Relaxed point defects in CBe2 (Fm-3m)

Each is one defect in a periodic cell, named by the atoms that it adds and removes. Nearby atoms may have rearranged, and its site needn't be the most stable one. Unless it was free, the lattice is the bulk crystal's, which may come from another functional.

One interstitial C atom (Be72C37, charge -3, atomic moments summing to 0.7 μB), loosely relaxed in r2SCAN+rVV10:
109
Lattice="0 -4.3185 8.637 8.637 0 4.3185 -4.3185 8.637 0" pbc="T T T"
C -0.009 0.014 0.013
Be 1.079 1.083 1.072
Be -1.078 3.234 1.081
Be -1.08 5.4 1.068
Be -3.239 7.558 1.07
C 2.161 0.015 2.153
C 0.006 2.154 2.158
C -2.158 4.318 2.156
C 2.145 4.3 2.162
C 0.017 6.485 2.159
Be 1.08 -1.078 3.218
Be -1.077 1.077 3.243
Be 1.08 1.079 3.235
Be 3.232 1.092 3.218
Be 5.395 1.077 3.238
Be -1.076 3.238 3.246
Be 1.077 3.238 3.234
Be 3.24 3.241 3.235
Be -3.238 5.401 3.232
Be -1.073 5.401 3.231
Be 1.083 5.402 3.238
Be 3.208 5.406 3.239
Be -1.083 7.566 3.224
Be 1.078 7.555 3.24
C 0.012 -0.016 4.3
C 4.32 -0.001 4.316
C 6.472 2.133 4.348
C 2.178 2.155 4.29
C 0.015 4.335 4.301
C 4.306 4.301 4.33
C -2.151 6.502 4.284
C 2.144 6.481 4.342
Be 1.077 -1.071 5.386
Be 3.245 -1.079 5.394
Be 5.407 -1.093 5.414
Be 1.11 1.088 5.391
Be 3.243 1.081 5.392
Be 5.404 1.069 5.407
Be 7.56 1.077 5.413
Be 1.113 3.23 5.393
Be 3.238 3.234 5.394
Be 5.394 3.234 5.4
Be -3.22 5.426 5.403
Be -1.077 5.429 5.395
Be 1.082 5.394 5.397
Be 3.244 5.398 5.397
Be 5.397 5.398 5.386
Be 3.241 7.556 5.397
Be -1.108 1.121 5.471
Be -1.111 3.204 5.484
C 0.001 -2.16 6.475
C 4.345 -2.138 6.475
C 2.18 -0.024 6.469
C 6.479 -0.017 6.478
C -2.158 2.158 6.474
C 0.25 2.161 6.456
C 4.304 2.151 6.472
C 2.177 4.335 6.469
C -2.14 4.574 6.474
C 4.315 6.481 6.474
Be 1.097 -3.209 7.544
Be -1.096 -1.109 7.547
Be -1.124 1.111 7.472
Be 1.103 1.093 7.539
Be -3.206 3.197 7.478
Be -1.105 3.24 7.484
Be 1.11 3.226 7.536
Be -1.083 5.445 7.544
Be 3.236 5.403 7.547
Be 1.074 -1.071 7.557
Be 3.246 -1.071 7.556
Be 5.399 -1.086 7.559
Be 7.56 -1.084 7.56
Be 3.244 1.077 7.562
Be 5.401 1.074 7.562
Be 3.245 3.244 7.562
Be 5.401 3.236 7.563
Be 1.087 5.39 7.554
C 6.479 2.151 8.486
C 6.477 -2.185 8.613
C 0.009 -0.014 8.646
C 4.312 -0.014 8.631
C 2.161 2.159 8.634
C 0.009 4.331 8.637
C 4.312 4.331 8.623
C 2.163 -2.135 8.655
C -2.158 2.166 8.782
Be 3.241 -3.234 9.71
Be 5.394 -3.25 9.712
Be 1.085 -1.086 9.722
Be 3.234 -1.073 9.715
Be 5.405 -1.128 9.725
Be 7.543 -1.111 9.725
Be 1.077 1.073 9.707
Be 3.212 1.092 9.733
Be -1.079 3.243 9.707
Be 1.077 3.24 9.707
Be 3.218 3.224 9.73
Be 3.247 5.388 9.712
Be 5.428 1.076 9.785
Be 5.444 3.204 9.796
C 4.295 -2.182 10.794
C 6.461 -0.257 10.795
C 4.071 2.157 10.812
C 2.141 4.341 10.8
Be 5.431 1.113 11.784
Be 7.563 -3.25 11.882
Be 5.399 -1.113 11.873
Be 3.211 3.229 11.878

C in place of one Be atom (Be71C37, charge +2), relaxed in r2SCAN+rVV10:
108
Lattice="0 -4.3185 8.637 8.637 0 4.3185 -4.3185 8.637 0" pbc="T T T"
C 0.119 0.12 0.116
C 1.075 1.073 1.077
Be -1.073 3.229 1.052
Be -1.081 5.399 1.075
Be -3.237 7.501 1.078
C 2.049 0.114 2.048
C 0.103 2.053 2.053
C -2.141 4.297 2.156
C 2.154 4.327 2.162
C -0.018 6.505 2.161
Be 1.053 -1.067 3.225
Be -1.072 1.053 3.227
Be 3.224 1.107 3.228
Be 5.399 1.087 3.238
Be 1.101 3.23 3.233
Be -3.241 5.399 3.231
Be -1.082 5.397 3.225
Be 1.079 5.4 3.238
Be 3.247 5.385 3.245
Be 1.077 7.573 3.239
Be 1.078 1.082 3.295
Be 3.249 3.244 3.252
Be -1.136 3.29 3.289
Be -1.027 7.507 3.292
C 0.001 0.001 4.319
C 4.291 0.001 4.299
C -2.146 2.159 4.298
C 2.154 2.155 4.324
C 6.474 2.156 4.318
C -0.003 4.306 4.298
C 4.32 4.317 4.319
C -2.157 6.498 4.292
C 2.173 6.504 4.317
Be 1.076 -1.076 5.398
Be 3.226 -1.077 5.399
Be 5.4 -1.076 5.4
Be -1.078 1.08 5.396
Be 1.072 1.077 5.423
Be 3.231 1.083 5.399
Be 5.37 1.083 5.391
Be 7.501 1.081 5.397
Be -1.074 3.234 5.409
Be 1.082 3.234 5.4
Be 3.235 3.241 5.401
Be 5.397 3.23 5.395
Be -3.242 5.406 5.37
Be -1.083 5.401 5.398
Be 1.083 5.394 5.405
Be 3.245 5.398 5.4
Be 5.4 5.374 5.389
Be 3.249 7.567 5.421
C 0.005 -2.158 6.473
C 4.298 -2.155 6.49
C 2.157 -0.017 6.5
C 6.47 -0.001 6.472
C 0.001 2.159 6.481
C 4.311 2.155 6.475
C -2.157 4.325 6.47
C 2.155 4.325 6.473
C 4.325 6.475 6.472
Be 1.083 -3.233 7.5
Be -1.09 -1.067 7.546
Be 3.292 -1.019 7.508
Be 5.396 1.082 7.544
Be 5.38 3.234 7.549
Be 1.054 -1.088 7.568
Be 5.409 -1.083 7.564
Be 7.553 -1.093 7.569
Be -1.081 1.082 7.553
Be 1.078 1.082 7.569
Be 3.231 1.099 7.563
Be -1.063 3.23 7.553
Be 1.085 3.243 7.556
Be 3.235 3.247 7.55
Be -3.21 3.251 7.564
Be -1.088 5.376 7.569
Be 1.082 5.398 7.563
Be 3.237 5.395 7.555
C 6.48 -2.159 8.638
C 0.001 0.005 8.642
C 4.298 -0.014 8.638
C -2.159 2.161 8.639
C 2.158 2.168 8.642
C 0.005 4.324 8.643
C 4.325 4.323 8.629
C 2.054 -2.263 8.743
Be 3.295 -3.233 9.718
Be 5.423 -3.231 9.719
Be 3.229 -1.086 9.743
Be 5.397 -1.08 9.719
Be 7.554 -1.077 9.715
Be 1.077 -1.026 9.717
Be 1.074 1.106 9.715
Be 3.228 1.084 9.716
Be 5.402 1.078 9.716
Be 1.082 3.247 9.715
Be 3.247 3.248 9.694
Be -1.089 3.254 9.69
Be 5.4 3.252 9.715
Be 3.251 5.403 9.715
C 4.32 -2.159 10.796
C 6.476 0.004 10.793
C 4.322 2.183 10.811
C 2.185 4.322 10.817
Be 3.181 3.18 11.807
Be 7.569 -3.21 11.885
Be 5.396 -1.076 11.873
Be 5.402 1.083 11.876

Be in place of one C atom (Be73C35, charge -2), relaxed in r2SCAN+rVV10:
108
Lattice="0 -4.3185 8.637 8.637 0 4.3185 -4.3185 8.637 0" pbc="T T T"
Be 1.081 1.083 1.076
Be -1.08 3.228 1.082
Be -1.074 5.389 1.068
Be -3.239 7.556 1.08
C 2.202 0.001 2.198
C 0.004 2.201 2.194
C -2.16 4.319 2.166
C 2.159 4.319 2.159
C 0.001 6.471 2.157
Be 1.086 -1.081 3.226
Be -1.08 1.088 3.226
Be 1.086 1.088 3.223
Be 3.25 1.073 3.242
Be 5.412 1.088 3.238
Be -1.069 3.245 3.242
Be 1.071 3.247 3.237
Be 3.236 3.246 3.236
Be -3.247 5.393 3.249
Be -1.084 5.403 3.234
Be 1.077 5.396 3.246
Be 3.23 5.41 3.237
Be -1.068 7.568 3.244
Be 1.092 7.555 3.237
C 0.004 0.013 4.304
C 4.334 0.004 4.33
C -2.16 2.16 4.318
C 2.167 2.166 4.323
C 6.441 2.203 4.319
C 0.001 4.319 4.319
C 4.307 4.333 4.322
C 2.12 6.442 4.319
C -2.152 6.48 4.318
Be 1.074 -1.074 5.386
Be 3.245 -1.083 5.402
Be 5.411 -1.079 5.405
Be -1.083 1.087 5.391
Be 1.082 1.083 5.388
Be 3.249 1.083 5.401
Be 5.414 1.086 5.405
Be 7.561 1.083 5.398
Be -1.082 3.25 5.389
Be 1.08 3.24 5.397
Be 3.237 3.248 5.4
Be 5.395 3.252 5.392
Be -3.236 5.4 5.409
Be -1.075 5.389 5.394
Be 1.072 5.398 5.386
Be 3.232 5.413 5.402
Be 5.399 5.41 5.405
Be 3.238 7.56 5.4
C 0.001 -2.121 6.435
C -2.126 4.317 6.438
C 4.319 -2.159 6.477
C 2.165 0.006 6.47
C 6.444 0.003 6.516
C 0.005 2.154 6.471
C 4.314 2.167 6.484
C 2.153 4.314 6.483
C 4.317 6.44 6.519
Be -1.081 -1.09 7.549
Be 7.555 -1.08 7.545
Be -1.095 3.234 7.549
Be -1.093 5.399 7.549
Be 1.08 -3.239 7.554
Be 1.086 -1.093 7.551
Be 3.246 -1.078 7.568
Be 5.394 -1.069 7.559
Be -1.077 1.069 7.562
Be 1.081 1.072 7.554
Be 3.238 1.079 7.556
Be 5.4 1.07 7.565
Be -3.242 3.237 7.556
Be 1.069 3.237 7.554
Be 3.237 3.237 7.566
Be 5.401 3.234 7.562
Be 1.074 5.403 7.552
Be 3.244 5.394 7.568
Be 0 -4.318 8.636
C 6.47 -2.16 8.636
C 2.198 -2.122 8.634
C 0.012 -0.013 8.632
C 4.318 0.002 8.635
C -2.122 2.118 8.635
C 2.152 2.153 8.632
C -0.016 4.316 8.624
C 4.315 4.307 8.651
Be 3.227 -3.235 9.717
Be 5.387 -3.248 9.71
Be 1.088 -1.091 9.717
Be 3.241 -1.076 9.708
Be 5.403 -1.083 9.721
Be 7.566 -1.073 9.705
Be 1.083 1.074 9.717
Be 3.248 1.072 9.718
Be 5.387 1.075 9.713
Be -1.093 3.232 9.716
Be 1.068 3.246 9.712
Be 3.233 3.232 9.731
Be 5.398 3.232 9.728
Be 3.232 5.401 9.728
C 4.318 -2.151 10.797
C 6.479 0.001 10.788
C 4.315 2.119 10.761
C 2.116 4.319 10.757
Be 7.557 -3.237 11.875
Be 5.392 -1.069 11.885
Be 5.399 1.092 11.872
Be 3.239 3.237 11.878

One C vacancy (Be144C71, charge +2), relaxed in r2SCAN+rVV10:
215
Lattice="-8.637 -6.4778 6.4778 -8.637 -6.4778 -6.4778 8.637 -6.4778 6.4778" pbc="T T T"
Be -7.493 -7.618 -5.335
C -6.499 -6.478 -4.341
Be -9.714 -7.555 -3.213
Be -7.561 -7.555 -3.212
Be -5.391 -7.567 -3.233
Be -5.391 -5.389 -3.233
C -10.796 -8.634 -2.164
C -6.479 -8.634 -2.164
C -8.638 -6.478 -2.155
C -4.323 -6.478 -2.164
Be -11.873 -9.717 -1.076
Be -9.714 -9.716 -1.079
Be -7.561 -9.716 -1.079
Be -5.402 -9.717 -1.076
Be -3.246 -9.712 -1.089
Be -9.718 -7.559 -1.072
Be -7.556 -7.559 -1.072
Be -5.399 -7.556 -1.078
Be -3.238 -7.557 -1.078
Be -5.399 -5.4 -1.079
Be -3.238 -5.399 -1.078
Be -3.246 -3.245 -1.089
C -10.791 -10.795 0
C -6.483 -10.795 0
C -2.139 -10.82 0.001
C -8.637 -8.634 -0.001
C -4.315 -8.641 0
C 0 -8.632 0.001
C -6.478 -6.478 0
C -2.16 -6.478 0
C -4.314 -4.315 0
C 0 -4.323 -0.001
C -2.139 -2.136 -0.001
Be -14.004 -11.879 1.077
Be -11.86 -11.874 1.081
Be -9.712 -11.876 1.08
Be -7.562 -11.876 1.08
Be -5.414 -11.875 1.081
Be -3.271 -11.879 1.077
Be -1.145 -11.814 1.143
Be 1.143 -11.814 1.143
Be -11.872 -9.717 1.075
Be -9.713 -9.716 1.078
Be -7.56 -9.716 1.078
Be -5.402 -9.718 1.075
Be -3.246 -9.711 1.089
Be -1.077 -9.69 1.077
Be 1.077 -9.69 1.078
Be -9.718 -7.559 1.071
Be -7.556 -7.559 1.072
Be -5.399 -7.555 1.079
Be -3.238 -7.557 1.078
Be -1.081 -7.549 1.081
Be 1.081 -7.549 1.081
Be -5.399 -5.4 1.079
Be -3.238 -5.399 1.078
Be -1.081 -5.406 1.081
Be 1.081 -5.405 1.081
Be -1.077 -3.266 1.076
Be 1.077 -3.265 1.076
Be -3.246 -3.244 1.088
Be -1.145 -1.141 1.141
C -2.139 -12.956 2.136
C -0.001 -10.82 2.136
C 0 -2.135 2.134
C -10.791 -12.956 2.161
C -6.483 -12.956 2.16
C -12.956 -10.797 2.159
C -8.637 -10.789 2.167
C -4.319 -10.797 2.158
C -10.795 -8.634 2.163
C -6.479 -8.634 2.163
C -2.158 -8.641 2.157
C 2.158 -8.641 2.157
C -8.637 -6.478 2.155
C -4.323 -6.478 2.164
C 0 -6.477 2.156
C -2.158 -4.314 2.156
C 2.158 -4.313 2.156
Be -11.872 -14.031 3.238
Be -9.714 -14.034 3.24
Be -7.561 -14.034 3.24
Be -5.402 -14.031 3.238
Be -3.247 -14.045 3.244
Be -11.872 -11.88 3.238
Be -9.713 -11.877 3.239
Be -7.561 -11.878 3.239
Be -5.403 -11.88 3.238
Be -3.247 -11.867 3.245
Be -11.875 -9.717 3.237
Be -9.726 -9.722 3.232
Be -7.548 -9.722 3.233
Be -5.399 -9.718 3.237
Be -3.239 -9.716 3.24
Be -1.089 -9.711 3.245
Be 1.088 -9.711 3.245
Be 3.238 -9.716 3.24
Be -9.714 -7.555 3.211
Be -7.559 -7.555 3.212
Be -5.391 -7.567 3.233
Be -3.235 -7.553 3.24
Be -1.077 -7.556 3.239
Be 1.076 -7.556 3.239
Be 3.235 -7.553 3.24
Be -5.391 -5.389 3.233
Be -3.235 -5.402 3.24
Be -1.077 -5.399 3.238
Be 1.076 -5.399 3.238
Be 3.235 -5.402 3.24
Be -3.238 -3.24 3.24
Be -1.089 -3.244 3.244
Be 1.089 -3.244 3.244
Be 3.238 -3.24 3.24
Be -1.078 -11.879 3.266
Be 1.076 -11.879 3.266
C -10.795 -15.12 4.321
C -6.479 -15.119 4.322
C -8.637 -12.956 4.322
C -4.315 -12.955 4.313
C -10.795 -10.792 4.321
C -6.479 -10.792 4.321
C -2.159 -10.799 4.314
C 2.158 -10.799 4.315
C -8.637 -8.613 4.342
C -4.319 -8.636 4.319
C -0.001 -8.644 4.311
C 4.319 -8.636 4.319
C -6.498 -6.477 4.342
C -2.154 -6.477 4.317
C 2.154 -6.477 4.317
C -4.319 -4.319 4.319
C 0 -4.311 4.31
C 4.319 -4.319 4.319
Be -9.781 -7.619 5.334
Be -7.493 -7.619 5.335
Be -9.714 -16.168 5.402
Be -7.561 -16.167 5.402
Be -5.392 -16.189 5.389
Be -9.718 -14.028 5.397
Be -7.557 -14.027 5.397
Be -5.399 -14.034 5.4
Be -3.239 -14.033 5.399
Be -9.718 -11.884 5.396
Be -7.556 -11.884 5.397
Be -5.399 -11.876 5.4
Be -3.239 -11.878 5.399
Be -1.081 -11.874 5.406
Be 1.08 -11.874 5.406
Be -9.714 -9.743 5.4
Be -7.56 -9.743 5.401
Be -5.391 -9.722 5.389
Be -3.235 -9.716 5.402
Be -1.077 -9.717 5.4
Be 1.076 -9.717 5.4
Be 3.235 -9.716 5.402
Be -5.367 -7.554 5.401
Be -3.223 -7.558 5.397
Be -1.076 -7.557 5.398
Be 1.075 -7.557 5.398
Be 3.223 -7.559 5.397
Be 5.367 -7.555 5.4
Be -5.367 -5.401 5.401
Be -3.223 -5.397 5.397
Be -1.075 -5.398 5.398
Be 1.075 -5.398 5.398
Be 3.223 -5.397 5.397
Be 5.367 -5.402 5.401
C -6.498 -17.297 6.479
C -4.323 -15.119 6.478
C -6.477 -12.955 6.478
C -2.159 -12.955 6.477
C -4.323 -10.792 6.477
C 0 -10.799 6.478
C -6.498 -8.613 6.477
C -2.154 -8.638 6.478
C 2.154 -8.638 6.478
C -4.309 -6.477 6.478
C 0 -6.478 6.478
C 4.308 -6.478 6.478
Be -1.081 -11.874 7.55
Be 1.081 -11.874 7.55
Be -5.391 -16.188 7.567
Be -5.399 -14.034 7.556
Be -3.239 -14.033 7.556
Be -5.399 -11.876 7.556
Be -3.238 -11.877 7.556
Be -5.391 -9.722 7.566
Be -3.235 -9.716 7.553
Be -1.077 -9.717 7.556
Be 1.076 -9.717 7.556
Be 3.235 -9.716 7.553
Be -5.367 -7.553 7.554
Be -3.223 -7.558 7.559
Be -1.075 -7.557 7.558
Be 1.075 -7.558 7.558
Be 3.223 -7.559 7.558
Be 5.367 -7.554 7.554
C -4.315 -12.955 8.642
C -2.158 -10.799 8.641
C 2.158 -10.799 8.642
C -4.319 -8.636 8.636
C 0 -8.644 8.645
C 4.319 -8.636 8.636
Be -3.246 -14.044 9.71
Be -3.246 -11.867 9.711
Be -1.076 -11.878 9.69
Be 1.077 -11.878 9.69
Be -3.239 -9.715 9.715
Be -1.089 -9.711 9.711
Be 1.089 -9.711 9.712
Be 3.238 -9.715 9.716
C -2.139 -12.955 10.819
C 0 -10.82 10.821
Be -1.144 -11.815 11.813
Be 1.145 -11.814 11.814

One Be vacancy (Be143C72, charge -2), relaxed in r2SCAN+rVV10:
215
Lattice="-8.637 -6.4778 6.4778 -8.637 -6.4778 -6.4778 8.637 -6.4778 6.4778" pbc="T T T"
Be -7.556 -7.371 -5.397
C -8.638 -8.634 -4.313
C -6.421 -6.536 -4.261
Be -7.533 -7.544 -3.251
Be -5.412 -5.422 -3.252
Be -9.713 -9.706 -3.24
Be -7.558 -9.708 -3.242
Be -5.389 -7.567 -3.228
Be -9.701 -7.545 -3.249
C -8.638 -10.799 -2.154
C -10.795 -8.639 -2.158
C -8.637 -6.482 -2.161
C -6.473 -8.653 -2.143
C -4.306 -6.483 -2.144
Be -14.05 -11.854 -1.066
Be -11.89 -11.879 -1.075
Be -9.725 -11.875 -1.077
Be -3.222 -11.875 -1.075
Be -11.874 -9.715 -1.082
Be -9.72 -9.716 -1.08
Be -7.551 -9.717 -1.079
Be -5.393 -9.719 -1.077
Be -3.224 -9.72 -1.076
Be -9.712 -7.555 -1.09
Be -7.558 -7.554 -1.088
Be -5.394 -7.561 -1.076
Be -3.235 -7.558 -1.078
Be -5.402 -5.398 -1.088
Be -3.239 -5.405 -1.08
Be -3.24 -3.24 -1.079
C -8.64 -12.953 0.004
C -10.803 -10.798 0.001
C -6.472 -10.801 0.005
C -2.151 -10.793 -0.002
C -8.637 -8.641 0.002
C -4.313 -8.64 0.004
C -6.477 -6.481 0
C -2.156 -6.478 0.003
C -4.318 -4.322 0.001
C -2.169 -2.174 -0.002
Be -14.05 -14.024 1.104
Be -11.89 -14.033 1.079
Be -9.725 -14.034 1.083
Be -3.222 -14.032 1.082
Be -14.225 -11.878 1.08
Be -11.938 -11.878 1.08
Be -9.735 -11.877 1.08
Be -7.556 -11.877 1.08
Be -5.376 -11.877 1.081
Be -3.174 -11.877 1.081
Be -0.887 -11.876 1.08
Be 1.081 -9.905 1.08
Be -11.89 -9.722 1.082
Be -9.725 -9.72 1.078
Be -7.556 -9.718 1.081
Be -5.387 -9.719 1.083
Be -3.222 -9.721 1.079
Be -1.062 -9.729 1.104
Be -9.717 -7.559 1.079
Be -7.556 -7.556 1.081
Be -5.395 -7.559 1.083
Be -3.235 -7.559 1.087
Be -1.073 -7.568 1.079
Be 1.081 -7.613 1.081
Be -5.4 -5.399 1.08
Be -3.237 -5.399 1.081
Be -1.075 -5.399 1.081
Be 1.081 -5.399 1.081
Be -3.236 -3.239 1.074
Be -1.073 -3.23 1.082
Be 1.08 -3.185 1.081
Be -1.062 -1.067 1.058
C -8.637 -15.112 2.158
C -10.803 -12.957 2.16
C -6.472 -12.953 2.156
C -2.15 -12.959 2.163
C -12.961 -10.795 2.163
C -8.64 -10.801 2.156
C -4.308 -10.797 2.16
C -0.054 -10.739 2.217
C -10.799 -8.641 2.157
C -6.474 -8.642 2.159
C -2.169 -8.623 2.165
C 2.163 -8.642 2.162
C -8.636 -6.481 2.162
C -4.319 -6.476 2.16
C 0.002 -6.48 2.163
C -2.156 -4.319 2.158
C 2.16 -4.318 2.162
Be 1.082 -11.876 3.051
Be -7.558 -16.2 3.249
Be -11.875 -14.039 3.243
Be -9.72 -14.038 3.241
Be -7.55 -14.036 3.24
Be -5.393 -14.034 3.238
Be -3.224 -14.033 3.237
Be -11.889 -11.875 3.236
Be -9.725 -11.879 3.238
Be -7.556 -11.877 3.239
Be -5.387 -11.874 3.238
Be -3.222 -11.878 3.236
Be -1.062 -11.853 3.227
Be -11.888 -9.72 3.237
Be -9.718 -9.719 3.238
Be -7.562 -9.717 3.24
Be -5.392 -9.716 3.242
Be -3.237 -9.714 3.243
Be -1.085 -9.707 3.25
Be 1.059 -9.731 3.226
Be 3.228 -9.73 3.227
Be -9.719 -7.561 3.237
Be -7.554 -7.555 3.25
Be -3.24 -7.558 3.24
Be -1.081 -7.555 3.243
Be 1.083 -7.569 3.235
Be 3.238 -7.57 3.236
Be -5.402 -5.4 3.249
Be -3.24 -5.393 3.241
Be -1.08 -5.397 3.241
Be 1.081 -5.399 3.238
Be 3.242 -5.401 3.24
Be -3.235 -3.24 3.24
Be 3.243 -3.243 3.243
Be -9.713 -16.198 3.251
Be -5.4 -7.555 3.252
C -8.639 -17.272 4.322
C -10.794 -15.115 4.319
C -6.472 -15.101 4.304
C -8.638 -12.955 4.315
C -4.313 -12.953 4.317
C -10.799 -10.8 4.317
C -6.474 -10.798 4.316
C -2.169 -10.792 4.333
C 2.164 -10.793 4.316
C -8.64 -8.653 4.304
C -4.318 -8.638 4.319
C -0.001 -8.623 4.334
C 4.32 -8.637 4.32
C -6.476 -6.482 4.324
C -2.162 -6.476 4.321
C 2.163 -6.478 4.323
C -4.306 -4.316 4.305
C 4.324 -4.323 4.321
Be 1.082 -11.876 5.344
Be -9.701 -16.208 5.412
Be -7.533 -16.209 5.411
Be -5.388 -16.186 5.39
Be -9.712 -14.048 5.402
Be -7.558 -14.046 5.402
Be -5.394 -14.033 5.396
Be -3.235 -14.035 5.399
Be -9.717 -11.879 5.398
Be -7.556 -11.877 5.4
Be -5.395 -11.875 5.398
Be -3.235 -11.87 5.398
Be -1.073 -11.877 5.389
Be -9.718 -9.721 5.397
Be -7.554 -9.708 5.403
Be -5.4 -9.706 5.402
Be -3.24 -9.717 5.399
Be -1.081 -9.715 5.402
Be 1.084 -9.722 5.389
Be 3.238 -9.72 5.387
Be -9.723 -7.568 5.39
Be -3.252 -7.556 5.402
Be -1.082 -7.557 5.4
Be 1.076 -7.558 5.399
Be 3.246 -7.56 5.397
Be 5.399 -7.562 5.397
Be -7.581 -7.545 5.413
Be -5.412 -7.546 5.412
Be 1.081 -5.399 5.4
Be 3.25 -5.401 5.401
Be -7.556 -18.354 5.587
C -6.421 -17.218 6.421
C -8.692 -6.536 6.422
C -8.637 -15.118 6.474
C -4.306 -15.102 6.474
C -6.477 -12.958 6.476
C -2.156 -12.954 6.479
C -8.635 -10.796 6.477
C -4.319 -10.797 6.481
C 0.002 -10.795 6.477
C -6.475 -8.635 6.476
C -2.162 -8.636 6.482
C 2.163 -8.634 6.48
C -4.325 -6.483 6.475
C 4.328 -6.478 6.478
Be -5.412 -16.209 7.535
Be -5.402 -14.046 7.559
Be -3.239 -14.037 7.551
Be -5.4 -11.877 7.558
Be -3.237 -11.877 7.558
Be -1.076 -11.876 7.558
Be 1.081 -11.877 7.558
Be -5.402 -9.709 7.557
Be -3.24 -9.716 7.565
Be -1.08 -9.717 7.56
Be 1.081 -9.719 7.558
Be 3.243 -9.717 7.556
Be 1.081 -7.557 7.558
Be 3.25 -7.556 7.556
C -4.319 -12.957 8.636
C -2.157 -10.799 8.638
C 2.161 -10.795 8.639
C -4.306 -8.652 8.642
C 4.324 -8.636 8.635
Be -3.24 -14.037 9.717
Be -3.236 -11.883 9.719
Be -1.074 -11.876 9.727
Be -3.235 -9.718 9.718
Be 3.243 -9.715 9.715
Be 1.081 -11.876 9.772
C -2.17 -12.961 10.783
Be -1.064 -11.9 11.89
